Relaxed surfaces of Pt5SiY (P4/mmm)

Miller indices refer to the conventional cell with roughly a = 4.0 Å, c = 7.1 Å. A slab's termination, or an adsorbate's site, needn't be the most stable one. Unless it was free, the lattice is the bulk crystal's, which may come from another functional.

A (001) slab (20 Pt, 4 Si and 4 Y atoms), relaxed in r2SCAN:
28
Lattice="5.6673 0 0 0 5.6673 0 0 0 29.6491" pbc="T T F"
Si 0 0 8.249
Pt 1.502 1.502 9.098
Pt 4.166 1.502 9.098
Pt 1.502 4.166 9.098
Pt 4.166 4.166 9.098
Pt 0 0 11.22
Y 2.834 0 11.235
Y 0 2.834 11.235
Pt 2.834 2.834 11.251
Pt 1.413 1.413 13.386
Pt 4.254 1.413 13.386
Pt 1.413 4.254 13.386
Pt 4.254 4.254 13.386
Si 0 0 14.842
Si 2.834 2.834 14.807
Pt 1.42 1.42 16.263
Pt 4.247 1.42 16.263
Pt 1.42 4.247 16.263
Pt 4.247 4.247 16.263
Pt 0 0 18.398
Y 2.834 0 18.415
Y 0 2.834 18.415
Pt 2.834 2.834 18.429
Pt 1.332 1.332 20.551
Pt 4.335 1.332 20.551
Pt 1.332 4.335 20.551
Pt 4.335 4.335 20.551
Si 2.834 2.834 21.4

A (001) slab (10 Pt, 2 Si and 2 Y atoms), relaxed in r2SCAN with the first 5 atoms held:
14
Lattice="4.0074 0 0 0 4.0074 0 0 0 27.501" pbc="T T F"
Si 0 0 11.237
Pt 2.004 0 12.676
Pt 0 2.004 12.676
Pt 0 0 14.825
Y 2.004 2.004 14.825
Y 2.004 2.004 7.556
Pt 0 0 7.767
Pt 2.004 0 9.799
Pt 0 2.004 9.799
Pt 2.004 0 16.962
Pt 0 2.004 16.962
Si 0 0 18.448
Pt 2.004 0 19.799
Pt 0 2.004 19.799

A (112) slab (25 Pt, 5 Si and 5 Y atoms), relaxed in r2SCAN:
35
Lattice="5.6673 0 0 0 9.1429 0 0 0 24.6339" pbc="T T F"
Pt 1.357 2.975 7.709
Pt 4.311 2.975 7.709
Y 2.834 5.573 7.727
Pt 0 5.535 7.798
Si 2.834 0.984 7.985
Pt 1.392 8.131 8.107
Pt 4.275 8.131 8.107
Pt 1.409 1.24 9.922
Pt 4.259 1.24 9.922
Pt 2.834 3.848 10.035
Y 0 3.853 10.066
Si 0 8.388 10.098
Pt 1.439 6.4 10.304
Pt 4.228 6.4 10.304
Pt 1.413 8.684 12.116
Pt 4.254 8.684 12.116
Pt 0 2.117 12.317
Y 2.834 2.117 12.317
Si 2.834 6.688 12.317
Pt 1.413 4.693 12.518
Pt 4.254 4.693 12.518
Pt 1.439 6.977 14.33
Pt 4.228 6.977 14.33
Si 0 4.989 14.536
Y 0 0.381 14.568
Pt 2.834 0.386 14.599
Pt 1.409 2.994 14.712
Pt 4.259 2.994 14.712
Pt 1.392 5.245 16.527
Pt 4.275 5.245 16.527
Si 2.834 3.25 16.649
Pt 0 7.842 16.836
Pt 1.357 1.259 16.925
Pt 4.311 1.259 16.925
Y 2.834 7.804 16.906

A (113) slab (60 Pt, 12 Si and 12 Y atoms), relaxed in r2SCAN:
84
Lattice="5.6673 0 0 0 22.2478 0 0 0 26.2657" pbc="T T F"
Pt 1.502 4.827 7.527
Pt 4.165 4.827 7.527
Pt 1.387 15.574 8.047
Pt 4.281 15.574 8.047
Si 0 3.231 8.286
Y 0 7.091 8.346
Pt 2.834 7.044 8.445
Y 2.834 17.992 8.522
Pt 0 17.939 8.61
Pt 1.455 9.396 9.294
Pt 4.213 9.396 9.294
Pt 1.365 20.304 9.401
Pt 4.302 20.304 9.401
Pt 1.429 1.938 9.636
Pt 4.238 1.938 9.636
Si 0 11.326 9.565
Pt 1.462 13.256 9.622
Pt 4.205 13.256 9.622
Si 2.834 22.18 9.603
Y 2.834 4.59 10.083
Pt 0 4.693 10.241
Pt 2.834 15.779 10.402
Y 0 15.743 10.462
Pt 1.407 7.103 10.999
Pt 4.26 7.103 10.999
Si 2.834 9.118 11.273
Pt 1.439 18.204 11.254
Pt 4.228 18.204 11.254
Pt 1.425 11.149 11.512
Pt 4.242 11.149 11.512
Si 0 20.172 11.465
Pt 1.414 22.164 11.6
Pt 4.253 22.164 11.6
Y 0 2.436 12.144
Pt 2.834 2.437 12.122
Pt 0 13.543 12.244
Y 2.834 13.605 12.175
Pt 1.433 4.933 12.77
Pt 4.234 4.933 12.77
Si 0 6.942 13.001
Pt 1.42 16.043 13.009
Pt 4.247 16.043 13.009
Pt 1.413 8.963 13.256
Pt 4.254 8.963 13.256
Si 2.834 18.064 13.265
Pt 1.4 20.073 13.496
Pt 4.267 20.073 13.496
Pt 2.834 11.463 14.022
Pt 0 0.321 14.144
Y 2.834 0.322 14.121
Y 0 11.401 14.091
Pt 1.419 2.842 14.665
Pt 4.248 2.842 14.665
Si 2.834 4.834 14.801
Pt 1.408 13.857 14.753
Pt 4.259 13.857 14.753
Pt 1.395 6.802 15.011
Pt 4.272 6.802 15.011
Si 0 15.888 14.992
Pt 1.426 17.902 15.267
Pt 4.241 17.902 15.267
Y 2.834 9.263 15.804
Pt 0 9.227 15.864
Pt 2.834 20.313 16.025
Y 0 20.416 16.182
Pt 1.404 0.82 16.63
Pt 4.263 0.82 16.63
Pt 1.372 11.75 16.644
Pt 4.296 11.75 16.644
Si 0 2.826 16.663
Si 2.834 13.68 16.701
Pt 1.468 4.702 16.865
Pt 4.199 4.702 16.865
Pt 1.379 15.61 16.972
Pt 4.288 15.61 16.972
Y 0 7.014 17.744
Pt 2.834 7.067 17.656
Pt 0 17.962 17.821
Y 2.834 17.915 17.92
Si 2.834 21.774 17.98
Pt 1.447 9.432 18.219
Pt 4.22 9.432 18.219
Pt 1.331 20.179 18.739
Pt 4.336 20.179 18.739

A (111) slab (40 Pt, 8 Si and 8 Y atoms), relaxed in r2SCAN:
56
Lattice="5.6673 0 0 0 15.4277 0 0 0 25.8422" pbc="T T F"
Si 0 3.054 8.057
Pt 1.487 1.341 8.481
Pt 4.181 1.341 8.481
Pt 1.428 9.164 8.665
Pt 4.24 9.164 8.665
Y 2.834 6.692 8.849
Y 0 14.252 8.797
Pt 2.834 14.262 8.923
Pt 0 6.718 8.958
Pt 1.435 4.214 9.457
Pt 4.232 4.214 9.457
Pt 1.493 11.85 9.51
Pt 4.174 11.85 9.51
Si 2.834 2.3 10.29
Si 0 10.082 10.372
Pt 1.403 0.388 11.047
Pt 4.264 0.388 11.047
Pt 1.433 8.136 11.15
Pt 4.234 8.136 11.15
Pt 0 13.313 11.515
Y 0 5.636 11.589
Pt 2.834 5.645 11.55
Y 2.834 13.313 11.584
Pt 1.425 3.107 12.117
Pt 4.243 3.107 12.117
Pt 1.418 10.819 12.202
Pt 4.249 10.819 12.202
Si 0 1.255 12.858
Si 2.834 8.968 12.984
Pt 1.416 14.831 13.641
Pt 4.252 14.831 13.641
Pt 1.409 7.116 13.725
Pt 4.258 7.116 13.725
Pt 0 4.578 14.292
Y 2.834 4.587 14.253
Y 0 12.338 14.258
Pt 2.834 12.337 14.327
Pt 1.4 2.087 14.692
Pt 4.267 2.087 14.692
Pt 1.43 9.835 14.795
Pt 4.237 9.835 14.795
Si 2.834 0.141 15.47
Si 0 7.923 15.552
Pt 1.34 13.801 16.332
Pt 4.327 13.801 16.332
Pt 1.399 6.009 16.386
Pt 4.269 6.009 16.386
Pt 2.834 3.505 16.884
Pt 0 11.389 16.919
Y 0 3.531 16.993
Y 2.834 11.399 17.046
Pt 1.406 1.059 17.177
Pt 4.261 1.059 17.177
Pt 1.347 8.882 17.362
Pt 4.32 8.882 17.362
Si 2.834 7.169 17.785
